Relaxed surfaces of Tl2Ir2O7 (P3121)

Miller indices refer to the conventional cell with roughly a = 7.2 Å, c = 17.8 Å. A slab's termination, or an adsorbate's site, needn't be the most stable one. Unless it was free, the lattice is the bulk crystal's, which may come from another functional.

A (0001) slab (12 Ir, 42 O and 12 Tl atoms, net moment 7.6 μB), relaxed in r2SCAN with the first 33 atoms held:
66
Lattice="7.2335 0 0 -3.6167 6.2644 0 0 0 32.2014" pbc="T T F"
O 5.726 0.145 11.581
O 4.228 2.76 11.584
O 1.8 3.807 11.876
O 2.394 1.658 13.123
O -0.949 2.201 13.155
O 0.195 5.365 13.168
O -2.713 5.33 13.284
Ir 2.382 0 14.181
Tl 6.027 0 14.181
Tl 4.404 3.044 14.173
Tl 0.788 3.221 14.19
O 0.904 0.934 15.078
O 3.812 0.899 15.194
O 2.667 4.064 15.207
O -1.223 4.607 15.239
O 5.417 2.457 16.487
O 0.611 3.504 16.778
O 2.109 6.119 16.781
Tl 0.616 1.066 17.143
Ir 4.222 1.061 17.131
Ir 2.425 4.2 17.143
Ir -1.193 4.187 17.155
O 2.729 2.281 17.508
O 4.244 4.886 17.504
O -0.581 5.92 17.799
O 4.601 1.244 19.046
O -1.127 3.751 19.091
O 2.185 4.342 19.078
O 0.357 1.25 19.207
Ir -1.191 2.063 20.104
Tl 2.395 2.292 20.096
Tl -3.013 5.219 20.104
Tl 0.434 5.336 20.113
O 3.758 3.305 7.209
O 2.341 5.754 7.214
O 0.982 3.332 7.288
Tl 3.995 0.886 8.182
Tl 0.486 1.059 8.237
Ir 2.419 4.161 8.162
Tl -1.221 4.025 8.263
O 3.933 5.034 9.114
O 5.774 1.905 9.291
O 2.473 2.559 9.346
O 1.047 5 9.353
O 2.98 0.305 10.644
O 0.622 1.361 10.903
O -0.898 3.983 10.901
Ir 2.417 2.073 11.214
Ir 6.038 2.062 11.221
Tl -3.001 5.199 11.197
Ir 0.605 5.197 11.23
O 4.545 2.931 21.033
O 5.975 0.36 21.065
O 0.228 2.995 21.078
O 2.406 0.293 21.191
O 2.405 3.277 22.386
O -2.69 4.872 22.72
O 0.277 4.89 22.746
Ir 4.253 2.912 22.932
Ir 0.561 2.921 22.957
Ir -1.212 6.099 23.192
Tl 2.402 6.165 23.367
O 0.963 1.162 23.52
O 3.841 1.168 23.532
O -1.211 2.594 23.528
O -1.222 5.628 24.904

A (0001) slab (12 Ir, 42 O and 12 Tl atoms, net moment 8.5 μB), relaxed in r2SCAN with the first 29 atoms held:
66
Lattice="7.2335 0 0 -3.6167 6.2644 0 0 0 30.9218" pbc="T T F"
O 3.974 5.014 11.715
O 5.802 1.923 11.843
O 2.49 2.513 11.831
O 0.984 5.02 11.876
O 3.036 0.344 13.123
O 0.628 1.378 13.418
O -0.887 3.983 13.414
Ir -1.192 2.064 13.779
Ir 2.424 2.078 13.767
Tl -3.001 5.198 13.779
Ir 0.606 5.204 13.791
O 5.726 0.145 14.14
O 4.228 2.76 14.144
O 1.8 3.807 14.435
O 2.394 1.658 15.683
O -0.949 2.201 15.715
O 0.195 5.365 15.727
O -2.713 5.33 15.843
Ir 2.382 0 16.741
Tl 6.027 0 16.741
Tl 4.404 3.044 16.732
Tl 0.788 3.221 16.749
O 0.904 0.934 17.638
O 3.812 0.899 17.754
O 2.667 4.064 17.766
O -1.223 4.607 17.799
O 5.417 2.457 19.046
O 0.611 3.504 19.337
O 2.109 6.119 19.341
O -2.597 5.054 7.324
Tl 6.004 0.104 7.443
O 2.4 3.626 7.368
O 0.157 5.059 7.352
Ir 2.389 0.057 7.845
Ir 4.18 3.314 7.948
Ir 0.623 3.321 7.972
O 0.949 1.347 8.221
O 3.837 1.33 8.242
O -1.217 2.951 8.521
O -1.251 5.958 9.711
O 3.854 3.304 9.839
O 2.356 5.883 9.802
O 0.923 3.344 9.883
Tl 4.097 0.925 10.704
Tl 0.519 0.986 10.693
Ir 2.425 4.215 10.811
Tl -1.192 4.004 10.946
Tl 0.61 1.064 19.72
Ir 4.228 1.06 19.678
Ir -1.191 4.188 19.699
Ir 2.428 4.196 19.716
O 2.733 2.275 20.064
O 4.247 4.893 20.064
O -0.585 5.93 20.319
O 4.667 1.207 21.568
O -1.093 3.747 21.586
O 2.202 4.315 21.693
O 0.351 1.22 21.8
Ir -1.185 2.102 22.725
Tl 2.45 2.13 22.678
Tl 4.203 5.23 22.729
Tl 0.497 5.326 22.653
O 2.412 0.039 23.459
O 4.503 2.991 23.515
O 5.953 0.464 23.65
O 0.158 2.983 23.668

A (10-11) slab (24 Ir, 84 O and 24 Tl atoms, net moment 17.4 μB), relaxed in r2SCAN with the first 62 atoms held:
132
Lattice="7.2335 0 0 3.6167 18.841 0 0 0 26.6582" pbc="T T F"
O 4.521 10.246 10.997
O 3.974 3.934 11.089
O 0.984 4.087 11.136
O 7.429 10.344 11.069
O 6.014 18.001 11.05
O 3.855 16.638 11.165
O 8.165 16.579 11.197
Tl 6.012 15.429 11.385
Ir 2.426 2.817 11.557
Tl 4.232 5.942 11.601
Ir 7.839 5.955 11.6
Tl 2.41 9.089 11.58
Ir 5.999 9.089 11.58
Tl 4.232 12.237 11.559
Ir 7.839 12.224 11.561
Ir 9.659 15.361 11.604
Ir 4.204 18.523 11.579
Ir 7.821 18.497 11.582
Tl 6.012 2.749 11.776
O 3.855 1.541 11.996
O 0.932 1.599 11.964
O 8.218 14.091 12.025
O 6.014 0.178 12.11
O 7.429 7.835 12.092
O 3.974 14.245 12.072
O 4.521 7.932 12.163
O 6.346 5.194 12.626
O 9.343 11.493 12.582
O 1.8 6.098 13.131
O 6.653 12.387 13.108
O 2.49 3.212 13.486
O 6.01 9.536 13.495
O 4.496 18.219 13.492
O 7.51 18.219 13.502
O 9.589 15.627 13.55
O 5.997 15.735 13.628
O 5.802 3.027 14.047
O 4.228 5.475 14.022
O 2.667 9.325 13.997
O 4.244 11.765 13.985
Tl 7.667 14.375 14.428
Tl 0.603 1.768 14.533
Ir 2.424 4.893 14.54
Tl 8.021 8.085 14.454
Ir 2.425 11.196 14.512
Ir 6.041 11.203 14.528
Tl 4.22 14.328 14.535
Ir 6 17.468 14.534
Tl 9.619 17.468 14.534
Tl 4.051 1.721 14.641
Ir 6.042 4.9 14.557
Tl 4.404 8.01 14.615
O 7.845 10.62 15.047
O 9.419 13.069 15.022
O 7.861 4.331 15.084
O 6.284 6.771 15.072
O 2.381 0.36 15.44
O 5.972 0.469 15.519
O 2.394 6.56 15.573
O 6.106 12.884 15.583
O 4.496 16.718 15.577
O 7.51 16.718 15.566
O 3.217 14.305 7.298
O 4.576 1.586 7.631
O 7.406 1.576 7.613
O 2.486 11.562 7.623
O 9.603 18.036 7.591
O 6.208 5.217 7.706
O 2.227 5.118 7.994
O 6.337 11.481 7.98
O 7.895 13.743 8.035
O 7.858 7.404 8.163
Tl 2.403 0.487 8.457
Ir 9.729 13.218 8.544
Ir 5.993 0.797 8.571
Tl 7.776 3.663 8.648
Tl 4.216 3.797 8.604
Tl 4.34 10.366 8.564
Tl 7.956 16.374 8.59
Tl 3.954 16.485 8.581
Ir 2.397 6.833 8.722
Ir 6.124 6.793 8.711
Tl 8.039 10.075 8.671
Ir 6.186 13.229 8.694
O 2.702 8.726 9.02
O 5.89 15.106 9.067
O 4.246 6.269 9.221
O 4.298 12.698 9.203
O 2.376 2.476 9.636
O 6.001 2.506 9.585
O 5.987 8.549 9.634
O 9.704 14.933 9.688
O 3.808 18.834 9.698
O 8.205 18.822 9.715
O 9.066 12.123 10.046
O 6.432 5.806 10.274
O 2.155 6.707 10.606
O 6.317 13.012 10.586
O 3.08 3.749 15.944
O 5.427 9.904 15.858
O 5.707 4.57 16.452
O 2.756 10.85 16.457
O 8.194 8.157 16.928
O 4.578 1.95 17.003
O 7.532 1.864 17.012
O 3.853 8.236 16.95
O 7.451 14.619 17.034
O 4.545 14.557 17.07
O 9.628 15.987 17.175
Ir 6.037 0.664 17.442
Ir 2.4 6.919 17.439
Ir 4.354 10.17 17.403
Tl 7.707 10.19 17.372
Tl 9.624 13.31 17.361
Ir 4.237 16.507 17.463
Ir 7.79 16.535 17.454
Ir 4.189 3.815 17.555
Tl 7.75 3.909 17.595
Tl 6.005 7.022 17.626
Ir 6.051 13.366 17.587
Tl 2.43 0.795 17.887
O 4.626 11.986 17.931
O 6.015 16.992 17.918
O 3.766 5.703 18
O 7.599 12.21 17.981
O 3.786 18.291 18.045
O 8.253 18.316 18.017
O 8.252 5.903 18.237
O 5.778 9.498 18.442
O 2.675 3.157 18.484
O 5.476 3.721 18.828
O 5.979 13.949 19.264

A (10-10) slab (24 Ir, 84 O and 24 Tl atoms, net moment 13.4 μB), relaxed in r2SCAN with the first 48 atoms held:
132
Lattice="7.2335 0 0 0 17.7691 0 0 0 26.9227" pbc="T T F"
Tl 0.434 5.914 11.286
O 4.521 12.743 11.28
O 0.195 12.859 11.315
O 2.355 0.897 11.898
O 5.997 1.026 11.936
O 6.653 8.228 11.87
O 2.109 9.246 12.069
Tl 2.385 2.962 12.214
Ir 6 2.962 12.214
Tl 2.41 11.846 12.214
Ir 5.999 11.846 12.214
O 2.109 14.446 12.36
O 5.997 4.897 12.492
O 2.355 5.026 12.53
O 6.653 15.464 12.558
Tl 0.434 0.009 13.142
O 0.195 10.833 13.114
O 4.521 10.949 13.149
Tl 4.22 0 13.259
Ir 0.606 8.897 13.275
Tl 4.232 8.885 13.28
O 0.276 2.597 13.437
O 4.496 2.6 13.447
O 3.974 6.82 13.464
O 0.984 6.981 13.458
O 4.244 15.169 13.592
O 6.01 12.904 13.872
O 2.185 16.743 14.137
Ir 2.426 5.923 14.277
Ir 2.425 14.808 14.278
Ir 6.041 14.82 14.292
O 2.667 12.872 14.415
Tl 6.012 5.932 14.506
O 6.346 8.52 14.495
O 1.8 9.541 14.671
O 6.106 16.756 14.727
O 2.397 2.305 15.016
O 0.611 14.443 14.974
O 0.932 4.91 15.066
O 3.855 4.865 15.116
Ir 0.587 2.973 15.34
Tl 0.788 11.855 15.258
Ir 4.204 2.95 15.352
Tl 4.404 11.838 15.435
O 4.549 1.013 15.627
O 0.239 1.058 15.577
O 6.014 3.618 15.677
O 4.228 9.249 15.718
O 6.052 5.959 6.513
O 5.363 15.831 6.97
O 0.574 15.057 7.449
O 2.184 12.926 7.605
Tl 2.363 6.313 7.748
O 6.213 12.893 7.776
Ir 5.977 14.652 8.076
Ir 6.025 5.628 8.172
Ir 2.249 14.669 8.153
O 2.927 8.642 8.398
O 5.389 9.373 8.485
O 2.545 16.448 8.643
O 6.02 2.407 8.807
O 4.171 14.217 8.768
O 4.483 4.903 8.941
Tl 4.435 11.678 8.871
O 0.283 4.852 8.972
Tl 0.749 11.621 9.104
O 1.021 0.98 9.196
O 3.813 1.012 9.19
Ir 0.595 2.818 9.237
Ir 4.213 2.846 9.231
O 0.632 9.219 9.459
O 2.4 3.348 9.669
Tl 6.029 17.733 9.688
O 6.05 6.806 9.782
O 1.97 14.099 9.939
O 6.305 14.955 9.909
Ir 2.453 8.856 10.128
Ir 6.054 8.867 10.106
O 2.718 10.796 10.051
Ir 2.443 17.697 10.115
O 2.186 6.907 10.287
O 6.012 10.75 10.565
O 4.252 8.463 10.856
O 0.247 3.448 11.026
O 4.524 3.463 11.023
O 1.019 16.676 10.97
O 3.971 16.848 11.005
Tl 4.172 14.778 11.135
Tl 4.142 5.975 11.185
Ir 0.621 14.781 11.17
O 2.478 6.909 15.982
O 5.415 14.167 16.014
O 2.731 15.167 16.183
Tl 2.409 17.763 16.244
O 6.272 10.84 16.293
Ir 6.055 0.021 16.433
Ir 2.419 8.842 16.39
Ir 6.021 8.891 16.427
O 5.769 6.971 16.539
O 2.501 10.839 16.752
O 0.634 8.516 17.108
O 0.905 3.313 17.219
O 3.885 3.312 17.245
O 4.618 16.7 17.219
O 0.383 16.893 17.282
Tl 0.596 5.887 17.427
Tl 0.594 14.821 17.352
Tl 4.082 5.757 17.479
O 0.883 12.729 17.473
O 3.793 12.852 17.55
Ir 4.23 14.771 17.474
O 3.261 8.092 18.037
O 6.045 1.008 18.154
O 2.404 1.069 18.216
O 5.644 9.301 18.366
Ir 2.29 11.799 18.429
Tl 6.012 3.093 18.458
Ir 2.388 3.001 18.575
O 5.957 5.153 18.611
Tl 6.037 12.005 18.576
O 5.753 14.458 18.572
O 2.38 4.967 18.696
O 2.983 15.192 18.743
O 3.828 10.918 19.323
Ir 4.03 9.079 19.448
Tl 4.175 17.741 19.535
O 1.036 11.258 19.627
Tl 0.637 0.178 19.686
O 0.957 2.759 19.72
O 3.778 2.755 19.74
Tl 0.558 8.744 19.754
O 3.848 8.419 21.003

A (01-11) slab (24 Ir, 84 O and 24 Tl atoms, net moment 12.4 μB), relaxed in r2SCAN with the first 52 atoms held:
132
Lattice="7.2335 0 0 -3.6167 18.841 0 0 0 27.2107" pbc="T T F"
O -1.223 11.706 11.712
O 4.521 13.791 11.743
O 0.195 13.912 11.738
Tl 4.051 0.317 11.826
Tl 0.603 0.348 11.939
O 4.549 5.579 12.011
Ir -1.193 9.76 11.952
Ir 2.425 9.776 11.961
O -0.581 16.781 12.045
O 0.239 5.553 12.073
O -1.127 7.789 12.185
O 2.109 15.756 12.196
O 2.185 7.997 12.738
O 4.244 9.663 12.728
O 6.014 3.106 12.829
Ir 0.587 3.825 12.933
Ir 4.204 3.844 12.914
Ir -1.235 13.255 12.923
Tl 2.41 13.255 12.923
O 2.397 4.563 13.017
O -2.989 16.847 13.118
O 2.185 18.513 13.108
O 2.109 10.754 13.65
O -1.127 18.721 13.661
O 0.932 2.09 13.835
O 3.855 2.116 13.773
O -0.581 9.729 13.801
Tl 4.22 7.321 13.907
Ir -1.193 16.75 13.894
Ir 2.425 16.734 13.885
Tl 0.434 7.352 14.02
O 0.195 12.598 14.108
O 4.521 12.719 14.103
O -1.223 14.804 14.134
O 0.276 4.813 14.602
O 4.496 4.807 14.595
Tl 6.012 1.313 14.703
O 2.667 14.954 14.658
O 0.611 16.622 14.663
Ir 2.426 1.397 14.916
Ir 0.606 10.826 14.904
Tl 4.232 10.816 14.913
O -1.236 6.794 15.496
O 2.355 6.928 15.489
O 2.729 17.716 15.573
O 0.984 9.08 15.714
O -1.816 16.695 15.747
O 3.974 8.931 15.773
Tl 0.788 14.275 15.791
Tl 2.385 4.876 15.877
Ir 6 4.876 15.877
O 3.974 0.821 15.981
O -1.911 15.27 6.642
O 0.558 14.822 7.384
Tl 0.611 5.295 7.95
Tl 4.092 5.459 7.933
O 5.564 8.296 7.861
O 1.11 18.788 7.908
O 0.164 0.075 7.967
O 2.906 7.71 8.04
O 2.139 12.792 8.126
Ir -1.26 14.586 8.089
O 2.586 16.434 8.061
Ir 2.248 14.589 8.151
O 3.529 10.294 8.393
O -1.015 12.82 8.405
Tl -1.178 18.287 8.536
O 0.979 2.739 8.712
O 3.78 2.713 8.693
Tl 0.8 8.988 8.662
Ir 4.236 8.72 8.935
O 4.157 14.331 8.883
Ir 2.457 18.118 8.937
O 2.4 4.777 9.613
O 5.993 4.861 9.59
Tl 4.375 12.04 9.732
O -0.929 15.47 9.705
Ir 2.396 2.849 9.894
Tl 6.007 2.792 9.923
O 0.294 6.978 9.907
O 4.56 7.005 9.911
O 1.949 14.618 10.022
O -1.868 9.807 10.119
Tl 0.704 12.107 10.085
O 1.036 17.391 10.142
O -3.235 17.575 10.14
O 5.938 0.725 10.28
O 2.393 0.931 10.352
O 2.779 8.747 10.362
Ir -1.175 6.293 10.926
Tl 4.191 15.68 10.94
Tl 2.35 6.45 11.037
Ir 0.622 15.689 10.965
O 3.909 2.897 11.244
O 2.7 11.547 11.194
O 0.888 2.895 11.264
O 0.611 9.869 11.252
O 1.871 11.984 15.892
Tl 4.453 14.351 15.903
O 0.973 0.63 15.977
O -0.937 10.942 16.124
O 6.019 2.893 16.249
O 2.401 2.829 16.262
Tl 0.513 17.675 16.764
Ir 2.428 8.49 16.887
Ir -2.966 17.794 16.884
O 4.221 11.958 17.012
Tl -1.214 8.661 17.149
O -1.037 13.763 17.187
O 0.156 4.824 17.265
O 4.61 4.806 17.259
O 2.527 13.894 17.457
Ir -1.114 11.934 17.742
O 3.948 15.939 17.696
Ir 2.394 11.864 17.753
Tl 0.541 2.18 17.924
O 0.863 15.769 17.913
Tl 4.257 2.236 17.969
O 2.51 10.073 18.048
O 3.073 18.579 18.022
O -1.393 17.932 18.05
O 1.032 7.943 18.161
O 3.754 7.903 18.206
O 2.394 5.537 18.306
Ir 0.594 6.186 18.423
Ir 4.204 6.157 18.445
O 0.663 12.13 18.437
O -1.22 6.71 18.644
O -1.427 10.41 18.675
Ir 2.491 15.382 18.727
Tl -1.222 16.063 19.544
O 2.613 15.483 20.416
